Relaxed structures from a DFT study of N on Si's site at the antiphase boundary on (110) in SiC (F-43m)

They can include metastable forms and reference structures, such as a clean host or a free molecule. Learned potentials proposed many of the starting structures, and made any amorphous part.

A guest at one site (C176NSi175, charge +1), relaxed in r2SCAN:
352
Lattice="6.1609 -8.7129 0 6.1609 8.7129 0 0 0 34.0665" pbc="T T T"
Si 4.617 -6.332 0.67
Si 7.701 -6.3 0.713
C 6.159 -5.24 0.68
Si 1.54 -1.974 0.687
Si 4.624 -1.975 0.69
Si 7.701 -1.971 0.667
Si 10.777 -1.975 0.69
C 3.067 -0.866 0.718
C 6.16 -0.885 0.685
C 9.241 -0.885 0.685
Si 4.624 2.381 0.67
Si 7.701 2.38 0.67
C 3.082 3.473 0.68
C 6.16 3.469 0.683
C 9.241 3.469 0.683
C 6.174 7.846 0.718
Si 3.086 -4.161 2.224
Si 6.198 -4.174 2.215
Si 9.203 -4.174 2.215
C 4.639 -3.092 2.226
C 7.701 -3.06 2.205
Si 6.166 0.201 2.223
Si 9.236 0.201 2.223
C 4.625 1.289 2.207
C 7.701 1.292 2.208
C 10.777 1.289 2.207
Si 6.155 4.551 2.224
C 4.602 5.621 2.226
C 7.701 5.639 2.214
Si 6.154 -8.487 2.269
Si 3.087 0.225 2.269
C 1.54 1.409 2.377
Si 4.65 -6.366 3.738
N 7.701 -6.337 3.731
Si 1.54 -1.987 3.741
Si 4.634 -1.99 3.742
Si 7.701 -1.976 3.739
Si 10.768 -1.99 3.742
Si 4.591 2.347 3.738
Si 7.701 2.372 3.739
C 6.318 -5.358 3.769
C 3.086 -0.901 3.78
C 6.162 -0.891 3.776
C 9.239 -0.891 3.776
C 2.923 3.355 3.769
C 6.132 3.461 3.775
C 9.27 3.461 3.775
C 6.155 7.812 3.78
C 1.54 1.429 5.071
C 4.645 -3.103 5.233
C 4.596 5.61 5.233
C 7.701 5.634 5.246
Si 6.16 -8.474 5.283
Si 3.086 -4.16 5.326
Si 6.203 -4.18 5.335
Si 9.198 -4.18 5.335
C 7.701 -3.066 5.253
Si 3.08 0.238 5.283
Si 6.166 0.203 5.328
Si 9.236 0.203 5.328
C 4.626 1.286 5.252
C 7.701 1.289 5.252
C 10.776 1.286 5.252
Si 6.154 4.553 5.326
Si 7.701 -6.326 6.709
Si 4.618 -6.342 6.779
Si 1.54 -1.986 6.763
Si 4.621 -1.985 6.757
Si 7.701 -1.984 6.781
Si 10.78 -1.985 6.757
Si 4.623 2.371 6.779
Si 7.701 2.37 6.779
C 6.163 -5.251 6.909
C 3.063 -0.871 6.872
C 6.16 -0.892 6.901
C 9.241 -0.892 6.901
C 3.078 3.462 6.909
C 6.16 3.465 6.903
C 9.241 3.465 6.903
C 6.177 7.842 6.872
C 6.157 -4.552 8.381
C 3.081 -0.204 8.363
C 6.16 -0.203 8.386
C 9.241 -0.203 8.386
C 3.084 4.161 8.381
C 6.162 4.155 8.385
C 9.239 4.155 8.385
C 6.159 8.509 8.363
Si 4.612 -3.459 8.516
Si 7.701 -3.463 8.524
Si 1.54 0.874 8.48
Si 4.623 0.889 8.519
Si 7.701 0.89 8.523
Si 10.779 0.889 8.519
Si 7.701 5.25 8.518
Si 4.628 5.254 8.517
Si 6.157 -5.656 9.964
C 4.62 -2.382 10.036
C 7.701 -2.383 10.041
Si 3.079 -1.302 9.963
Si 6.161 -1.301 9.972
Si 9.241 -1.301 9.972
C 1.54 1.973 9.997
C 4.62 1.972 10.037
C 7.701 1.973 10.041
C 10.781 1.972 10.037
Si 3.083 3.057 9.964
Si 6.161 3.055 9.971
Si 9.24 3.055 9.971
C 4.621 6.331 10.036
C 7.701 6.33 10.036
Si 6.161 7.411 9.963
C 6.161 -4.563 11.513
C 3.08 -0.203 11.508
C 6.16 -0.205 11.518
C 9.241 -0.205 11.518
Si 1.54 0.883 11.538
C 3.08 4.15 11.513
C 6.161 4.152 11.517
C 9.241 4.152 11.517
C 6.161 8.51 11.508
Si 4.62 -3.475 11.556
Si 7.701 -3.475 11.559
Si 4.621 0.883 11.557
Si 7.701 0.882 11.56
Si 10.781 0.883 11.557
Si 4.621 5.238 11.556
Si 7.701 5.239 11.557
Si 6.16 -5.654 13.072
C 4.62 -2.385 13.084
C 7.701 -2.386 13.087
Si 3.08 -1.297 13.071
Si 6.161 -1.298 13.076
Si 9.241 -1.298 13.076
C 1.54 1.971 13.072
C 4.62 1.971 13.086
C 7.701 1.971 13.088
C 10.781 1.971 13.086
Si 3.081 3.059 13.072
Si 6.161 3.059 13.076
Si 9.241 3.059 13.076
C 4.62 6.328 13.084
C 7.701 6.328 13.085
Si 6.161 7.416 13.071
C 6.161 -4.563 14.613
Si 4.62 -3.473 14.625
Si 7.701 -3.474 14.626
C 3.08 -0.206 14.612
C 6.161 -0.207 14.616
C 9.241 -0.207 14.616
Si 1.54 0.883 14.619
Si 4.621 0.883 14.626
Si 7.701 0.883 14.627
Si 10.781 0.883 14.626
C 3.08 4.149 14.613
C 6.161 4.15 14.615
C 9.241 4.15 14.615
Si 4.62 5.24 14.625
Si 7.701 5.24 14.626
C 6.16 8.507 14.612
Si 6.16 -5.653 16.163
C 4.62 -2.385 16.16
C 7.701 -2.386 16.161
Si 3.08 -1.296 16.162
Si 6.161 -1.297 16.164
Si 9.241 -1.297 16.164
C 1.54 1.971 16.156
C 4.62 1.971 16.16
C 7.701 1.971 16.162
C 10.781 1.971 16.16
Si 3.08 3.06 16.163
Si 6.161 3.06 16.164
Si 9.241 3.06 16.164
C 4.62 6.328 16.16
C 7.701 6.328 16.16
Si 6.161 7.417 16.162
C 6.161 -4.563 17.706
Si 4.62 -3.473 17.702
Si 7.701 -3.474 17.702
C 3.08 -0.206 17.705
C 6.161 -0.206 17.707
C 9.241 -0.206 17.707
Si 1.54 0.883 17.699
Si 4.62 0.883 17.702
Si 7.701 0.883 17.702
Si 10.781 0.883 17.702
C 3.08 4.15 17.706
C 6.161 4.15 17.707
C 9.241 4.15 17.707
Si 4.62 5.24 17.702
Si 7.701 5.24 17.702
C 6.16 8.507 17.705
C 4.62 -2.385 19.236
C 7.701 -2.385 19.236
C 1.54 1.971 19.234
C 4.62 1.971 19.236
C 7.701 1.971 19.236
C 10.781 1.971 19.236
C 4.62 6.328 19.236
C 7.701 6.328 19.236
Si 6.16 -5.654 19.253
Si 3.08 -1.297 19.253
Si 6.161 -1.297 19.254
Si 9.241 -1.297 19.254
Si 3.08 3.059 19.253
Si 6.161 3.059 19.254
Si 9.241 3.059 19.254
Si 6.161 7.416 19.253
C 6.161 -4.561 20.807
Si 4.62 -3.474 20.771
Si 7.701 -3.474 20.771
C 3.08 -0.204 20.807
C 6.161 -0.204 20.807
C 9.241 -0.204 20.807
Si 1.54 0.883 20.771
Si 4.62 0.883 20.771
Si 7.701 0.883 20.771
Si 10.781 0.883 20.771
C 3.08 4.152 20.807
C 6.161 4.152 20.807
C 9.241 4.152 20.807
Si 4.62 5.239 20.771
Si 7.701 5.239 20.771
C 6.16 8.509 20.807
C 4.62 -2.382 22.286
C 7.701 -2.383 22.286
C 1.54 1.974 22.287
C 4.62 1.974 22.286
C 7.701 1.974 22.286
C 10.781 1.974 22.286
C 4.62 6.331 22.286
C 7.701 6.331 22.286
Si 6.16 -5.657 22.36
Si 3.08 -1.3 22.36
Si 6.161 -1.3 22.36
Si 9.241 -1.3 22.36
Si 3.08 3.056 22.36
Si 6.161 3.056 22.36
Si 9.241 3.056 22.36
Si 6.16 7.413 22.36
Si 4.62 -3.463 23.811
Si 7.701 -3.463 23.811
Si 1.54 0.894 23.813
Si 4.62 0.894 23.811
Si 7.701 0.894 23.811
Si 10.781 0.894 23.811
Si 4.62 5.25 23.811
Si 7.701 5.25 23.811
C 6.16 -4.556 23.944
C 3.08 -0.199 23.944
C 6.161 -0.2 23.943
C 9.241 -0.2 23.943
C 3.08 4.157 23.944
C 6.161 4.157 23.943
C 9.241 4.157 23.943
C 6.16 8.513 23.944
C 6.16 -5.243 25.432
C 3.08 -0.886 25.433
C 6.16 -0.886 25.431
C 9.241 -0.886 25.431
C 3.08 3.47 25.432
C 6.161 3.471 25.431
C 9.241 3.471 25.431
C 6.161 7.827 25.433
Si 4.62 -6.336 25.559
Si 7.701 -6.337 25.562
Si 1.54 -1.98 25.56
Si 4.62 -1.98 25.559
Si 7.701 -1.98 25.558
Si 10.781 -1.98 25.559
Si 4.621 2.376 25.559
Si 7.701 2.377 25.558
Si 6.16 -8.498 27.012
Si 3.08 -4.142 27.009
Si 6.16 -4.142 27.01
Si 9.241 -4.142 27.01
Si 3.08 0.215 27.012
Si 6.161 0.214 27.008
Si 9.241 0.214 27.008
Si 6.161 4.571 27.009
C 4.62 -3.06 27.089
C 7.701 -3.061 27.087
C 1.54 1.296 27.095
C 4.62 1.296 27.088
C 7.701 1.296 27.087
C 10.781 1.296 27.088
C 4.62 5.653 27.089
C 7.701 5.653 27.089
Si 4.62 -6.325 28.598
Si 7.701 -6.325 28.607
C 6.16 -5.239 28.569
Si 1.54 -1.968 28.601
Si 4.62 -1.969 28.6
Si 7.701 -1.969 28.597
Si 10.781 -1.969 28.6
C 3.08 -0.881 28.572
C 6.161 -0.882 28.566
C 9.241 -0.882 28.566
Si 4.621 2.387 28.598
Si 7.701 2.388 28.597
C 3.08 3.474 28.569
C 6.161 3.475 28.567
C 9.241 3.475 28.567
C 6.161 7.832 28.572
Si 6.16 -8.501 30.122
Si 3.08 -4.146 30.115
Si 6.16 -4.146 30.116
Si 9.241 -4.146 30.116
C 4.62 -3.058 30.14
C 7.701 -3.059 30.136
Si 3.08 0.212 30.122
Si 6.161 0.21 30.113
Si 9.241 0.21 30.113
C 4.621 1.299 30.138
C 7.701 1.298 30.135
C 10.781 1.299 30.138
Si 6.161 4.567 30.115
C 4.621 5.655 30.14
C 7.701 5.656 30.14
C 1.54 1.3 30.155
Si 4.619 -6.328 31.666
Si 7.701 -6.324 31.688
C 6.159 -5.237 31.67
Si 1.54 -1.97 31.671
Si 4.619 -1.968 31.669
Si 7.701 -1.97 31.662
Si 10.783 -1.968 31.669
C 3.078 -0.878 31.675
C 6.16 -0.882 31.663
C 9.241 -0.882 31.663
Si 4.622 2.385 31.666
Si 7.701 2.385 31.665
C 3.082 3.476 31.67
C 6.161 3.476 31.666
C 9.241 3.476 31.666
C 6.162 7.835 31.675
Si 6.159 -8.505 33.218
Si 3.078 -4.148 33.204
Si 6.158 -4.142 33.2
Si 9.244 -4.142 33.2
C 4.615 -3.053 33.216
C 7.701 -3.059 33.206
Si 3.082 0.208 33.218
Si 6.161 0.206 33.2
Si 9.241 0.206 33.2
C 4.62 1.294 33.209
C 7.701 1.294 33.206
C 10.781 1.294 33.21
Si 6.163 4.565 33.204
C 4.626 5.66 33.216
C 7.701 5.657 33.216
C 1.54 1.294 33.258

A guest at one site (C176NSi175, charge +1), relaxed in r2SCAN:
352
Lattice="6.1609 -8.7129 0 6.1609 8.7129 0 0 0 34.0665" pbc="T T T"
Si 4.661 -6.359 0.666
Si 7.66 -6.359 0.666
C 6.16 -5.239 0.677
Si 1.547 -1.955 0.714
Si 4.625 -1.979 0.671
Si 7.695 -1.979 0.671
Si 10.773 -1.955 0.714
C 3.084 -0.889 0.679
C 6.16 -0.886 0.68
C 9.236 -0.889 0.679
Si 4.614 2.37 0.672
Si 7.706 2.37 0.672
C 3.058 3.438 0.7
C 9.262 3.438 0.7
C 6.16 3.459 0.685
C 6.16 7.939 0.84
N 6.16 -8.506 2.211
Si 3.093 -4.167 2.221
Si 6.16 -4.151 2.222
Si 9.227 -4.167 2.221
C 4.622 -3.066 2.205
C 7.699 -3.066 2.205
Si 3.049 0.171 2.222
Si 6.16 0.196 2.222
Si 9.271 0.171 2.222
C 1.379 1.18 2.204
C 10.942 1.18 2.204
C 4.591 1.286 2.206
C 7.73 1.286 2.206
Si 6.16 4.548 2.221
C 4.612 5.633 2.203
C 7.708 5.633 2.203
C 6.16 7.926 3.6
Si 4.661 -6.358 3.743
Si 7.659 -6.358 3.743
Si 1.547 -1.954 3.69
Si 4.625 -1.978 3.737
Si 7.695 -1.978 3.737
Si 10.774 -1.954 3.69
Si 4.614 2.371 3.738
Si 7.706 2.371 3.738
C 6.16 -5.241 3.776
C 3.084 -0.89 3.772
C 6.16 -0.887 3.773
C 9.236 -0.89 3.772
C 3.06 3.439 3.753
C 9.261 3.439 3.753
C 6.16 3.458 3.768
C 4.62 -3.065 5.246
C 7.7 -3.065 5.246
C 4.619 1.288 5.249
C 7.701 1.288 5.249
C 4.636 5.672 5.214
C 7.684 5.672 5.214
Si 6.16 -8.48 5.285
Si 3.083 -4.144 5.308
Si 6.16 -4.144 5.332
Si 9.238 -4.144 5.308
Si 3.083 0.207 5.329
Si 6.16 0.208 5.329
Si 9.238 0.207 5.329
C 1.54 1.288 5.252
C 10.781 1.288 5.252
Si 6.16 4.569 5.312
Si 4.615 -6.331 6.777
Si 7.706 -6.331 6.777
Si 1.541 -1.987 6.764
Si 4.62 -1.984 6.777
Si 7.7 -1.984 6.777
Si 10.779 -1.987 6.764
Si 4.622 2.376 6.774
Si 7.698 2.376 6.774
C 6.16 -5.244 6.903
C 3.078 -0.891 6.899
C 6.16 -0.89 6.902
C 9.242 -0.891 6.899
C 3.087 3.478 6.891
C 6.16 3.475 6.893
C 9.233 3.478 6.891
C 6.16 7.809 6.861
C 6.16 -4.556 8.388
C 3.081 -0.201 8.384
C 6.16 -0.2 8.386
C 9.239 -0.201 8.384
C 3.08 4.157 8.381
C 6.16 4.157 8.382
C 9.24 4.157 8.381
C 6.16 8.518 8.354
Si 4.62 -3.464 8.523
Si 7.701 -3.464 8.523
Si 1.544 0.894 8.515
Si 4.621 0.893 8.521
Si 7.699 0.893 8.521
Si 10.776 0.894 8.515
Si 4.62 5.248 8.517
Si 7.7 5.248 8.517
Si 6.16 -5.658 9.972
C 4.62 -2.382 10.042
C 7.7 -2.382 10.042
Si 3.08 -1.3 9.971
Si 6.16 -1.3 9.973
Si 9.24 -1.3 9.971
C 1.539 1.972 10.037
C 4.62 1.974 10.041
C 7.7 1.974 10.041
C 10.782 1.972 10.037
Si 3.08 3.055 9.969
Si 6.16 3.056 9.971
Si 9.24 3.055 9.969
C 4.621 6.333 10.034
C 7.7 6.333 10.034
Si 6.16 7.414 9.959
C 6.16 -4.561 11.519
C 3.08 -0.204 11.519
C 6.16 -0.204 11.52
C 9.24 -0.204 11.519
C 3.08 4.153 11.516
C 6.16 4.153 11.517
C 9.24 4.153 11.516
C 6.16 8.509 11.511
Si 4.62 -3.474 11.56
Si 7.7 -3.474 11.56
Si 1.54 0.882 11.558
Si 4.62 0.883 11.56
Si 7.7 0.883 11.56
Si 10.781 0.882 11.558
Si 4.62 5.24 11.556
Si 7.7 5.24 11.556
Si 6.16 -5.654 13.077
C 4.62 -2.385 13.09
C 7.7 -2.385 13.09
Si 3.08 -1.297 13.077
Si 6.16 -1.297 13.078
Si 9.24 -1.297 13.077
C 1.54 1.971 13.088
C 4.62 1.972 13.089
C 7.7 1.972 13.089
C 10.781 1.971 13.088
Si 3.08 3.06 13.076
Si 6.16 3.06 13.076
Si 9.24 3.06 13.076
C 4.62 6.328 13.087
C 7.701 6.328 13.087
Si 6.16 7.415 13.073
C 6.16 -4.563 14.618
Si 4.62 -3.473 14.628
Si 7.7 -3.473 14.628
C 3.08 -0.206 14.618
C 6.16 -0.206 14.619
C 9.24 -0.206 14.618
Si 1.54 0.884 14.627
Si 4.62 0.884 14.628
Si 7.7 0.884 14.628
Si 10.781 0.884 14.627
C 3.08 4.151 14.617
C 6.16 4.151 14.617
C 9.241 4.151 14.617
Si 4.62 5.24 14.627
Si 7.7 5.24 14.627
C 6.16 8.507 14.615
Si 6.16 -5.653 16.166
C 4.62 -2.385 16.164
C 7.7 -2.385 16.164
Si 3.08 -1.296 16.166
Si 6.16 -1.296 16.166
Si 9.24 -1.296 16.166
C 1.539 1.972 16.163
C 4.62 1.972 16.164
C 7.7 1.972 16.164
C 10.781 1.972 16.163
Si 3.08 3.06 16.165
Si 6.16 3.061 16.166
Si 9.241 3.06 16.165
C 4.62 6.328 16.163
C 7.7 6.328 16.163
Si 6.16 7.417 16.164
C 6.16 -4.562 17.709
Si 4.62 -3.473 17.704
Si 7.7 -3.473 17.704
C 3.08 -0.206 17.709
C 6.16 -0.206 17.709
C 9.241 -0.206 17.709
Si 1.54 0.884 17.703
Si 4.62 0.884 17.704
Si 7.7 0.884 17.704
Si 10.781 0.884 17.703
C 3.08 4.151 17.709
C 6.16 4.151 17.709
C 9.241 4.151 17.709
Si 4.62 5.24 17.703
Si 7.7 5.24 17.703
C 6.16 8.507 17.709
C 4.62 -2.385 19.238
C 7.7 -2.385 19.238
C 1.539 1.972 19.238
C 4.62 1.972 19.238
C 7.7 1.972 19.238
C 10.781 1.972 19.238
C 4.62 6.328 19.238
C 7.7 6.328 19.238
Si 6.16 -5.653 19.255
Si 3.08 -1.297 19.255
Si 6.16 -1.297 19.255
Si 9.241 -1.297 19.255
Si 3.08 3.06 19.255
Si 6.16 3.06 19.255
Si 9.241 3.06 19.255
Si 6.16 7.416 19.255
C 6.16 -4.56 20.809
Si 4.62 -3.473 20.772
Si 7.7 -3.473 20.772
C 3.08 -0.204 20.809
C 6.16 -0.204 20.809
C 9.241 -0.204 20.809
Si 1.539 0.883 20.772
Si 4.62 0.883 20.772
Si 7.7 0.883 20.772
Si 10.781 0.883 20.772
C 3.08 4.153 20.809
C 6.16 4.153 20.809
C 9.241 4.153 20.809
Si 4.62 5.24 20.773
Si 7.7 5.24 20.773
C 6.16 8.509 20.81
C 4.62 -2.382 22.288
C 7.7 -2.382 22.288
C 1.539 1.974 22.289
C 4.62 1.975 22.288
C 7.7 1.975 22.288
C 10.781 1.974 22.289
C 4.62 6.331 22.289
C 7.7 6.331 22.289
Si 6.16 -5.657 22.361
Si 3.08 -1.3 22.361
Si 6.16 -1.3 22.36
Si 9.24 -1.3 22.361
Si 3.08 3.056 22.361
Si 6.16 3.057 22.361
Si 9.241 3.056 22.361
Si 6.16 7.413 22.362
Si 4.62 -3.463 23.811
Si 7.7 -3.463 23.811
Si 1.54 0.894 23.812
Si 4.62 0.894 23.811
Si 7.7 0.894 23.811
Si 10.78 0.894 23.812
Si 4.62 5.25 23.813
Si 7.7 5.25 23.813
C 6.16 -4.556 23.944
C 3.08 -0.199 23.945
C 6.16 -0.199 23.944
C 9.24 -0.199 23.945
C 3.08 4.157 23.945
C 6.16 4.157 23.945
C 9.241 4.157 23.945
C 6.16 8.514 23.949
C 6.16 -5.243 25.432
C 3.08 -0.886 25.432
C 6.16 -0.886 25.431
C 9.241 -0.886 25.432
C 3.08 3.471 25.433
C 6.16 3.472 25.433
C 9.24 3.471 25.433
C 6.16 7.826 25.438
Si 4.62 -6.337 25.559
Si 7.701 -6.337 25.559
Si 1.539 -1.98 25.561
Si 4.62 -1.98 25.558
Si 7.7 -1.98 25.558
Si 10.781 -1.98 25.561
Si 4.62 2.377 25.559
Si 7.7 2.377 25.559
Si 6.16 -8.498 27.017
Si 3.079 -4.142 27.011
Si 6.16 -4.143 27.007
Si 9.241 -4.142 27.011
Si 3.08 0.214 27.009
Si 6.16 0.214 27.008
Si 9.24 0.214 27.009
Si 6.16 4.572 27.011
C 4.62 -3.061 27.087
C 7.7 -3.061 27.087
C 1.54 1.295 27.09
C 4.62 1.296 27.088
C 7.7 1.296 27.088
C 10.78 1.295 27.09
C 4.62 5.654 27.093
C 7.7 5.654 27.093
Si 4.62 -6.326 28.598
Si 7.701 -6.326 28.598
C 6.16 -5.24 28.566
Si 1.54 -1.968 28.604
Si 4.62 -1.969 28.596
Si 7.7 -1.969 28.596
Si 10.781 -1.968 28.604
C 3.08 -0.882 28.568
C 6.16 -0.882 28.566
C 9.24 -0.882 28.568
Si 4.62 2.387 28.598
Si 7.7 2.387 28.598
C 3.08 3.475 28.57
C 6.16 3.475 28.57
C 9.24 3.475 28.57
C 6.16 7.832 28.584
Si 6.16 -8.5 30.134
Si 3.078 -4.144 30.117
Si 6.16 -4.146 30.11
Si 9.242 -4.144 30.117
C 4.619 -3.06 30.135
C 7.701 -3.06 30.135
Si 3.081 0.209 30.114
Si 6.16 0.209 30.113
Si 9.239 0.209 30.114
C 1.541 1.298 30.141
C 4.62 1.298 30.137
C 7.7 1.298 30.137
C 10.779 1.298 30.141
Si 6.16 4.567 30.118
C 4.621 5.657 30.146
C 7.699 5.657 30.146
Si 4.617 -6.322 31.662
Si 7.703 -6.322 31.662
C 6.16 -5.238 31.661
Si 1.541 -1.973 31.679
Si 4.62 -1.974 31.662
Si 7.7 -1.974 31.662
Si 10.779 -1.973 31.679
C 3.079 -0.884 31.664
C 6.16 -0.885 31.661
C 9.241 -0.884 31.664
Si 4.622 2.385 31.666
Si 7.698 2.385 31.666
C 3.085 3.481 31.671
C 6.16 3.478 31.67
C 9.235 3.481 31.671
C 6.16 7.827 31.71
Si 6.16 -8.477 33.235
Si 3.085 -4.153 33.218
Si 9.235 -4.153 33.218
Si 6.16 -4.148 33.195
C 4.62 -3.063 33.207
C 7.7 -3.063 33.207
Si 3.083 0.204 33.197
Si 6.16 0.203 33.198
Si 9.237 0.204 33.197
C 1.541 1.295 33.2
C 4.619 1.292 33.204
C 7.701 1.292 33.204
C 10.779 1.295 33.2
Si 6.16 4.561 33.214
C 4.633 5.668 33.236
C 7.687 5.668 33.236
